Relaxed surfaces of GeAl4O8 (C2/m)

Miller indices refer to the conventional cell with roughly a = 11.8 Å, b = 2.9 Å, c = 8.9 Å, beta = 122.8°. A slab's termination, or an adsorbate's site, needn't be the most stable one. Unless it was free, the lattice is the bulk crystal's, which may come from another functional.

A (20-1) slab (8 Al, 2 Ge and 16 O atoms), relaxed in r2SCAN:
26
Lattice="2.9109 0 0 1.4555 7.5561 0 0 0 25.889" pbc="T T F"
O 2.911 3.266 6.95
Al 1.455 3.068 7.739
O 1.455 1.538 8.762
O 1.455 4.405 9.068
O 1.455 6.801 9.143
Al 2.911 5.651 9.259
Ge 2.911 1.007 9.838
O 2.911 2.679 10.675
Al 1.455 3.756 10.932
O 1.455 0.439 11.01
O 2.911 5.179 11.071
Al 2.911 6.642 12.127
O 1.455 3.576 12.806
O 1.455 6.592 13.083
Al 2.911 3.526 13.762
O 2.911 4.989 14.818
O 2.911 2.172 14.879
Al 1.455 6.411 14.957
O 2.911 7.488 15.214
Ge 1.455 1.604 16.051
Al 2.911 4.516 16.63
O 1.455 3.367 16.746
O 1.455 5.762 16.821
O 2.911 1.073 17.127
Al 1.455 7.099 18.15
O 2.911 6.902 18.939
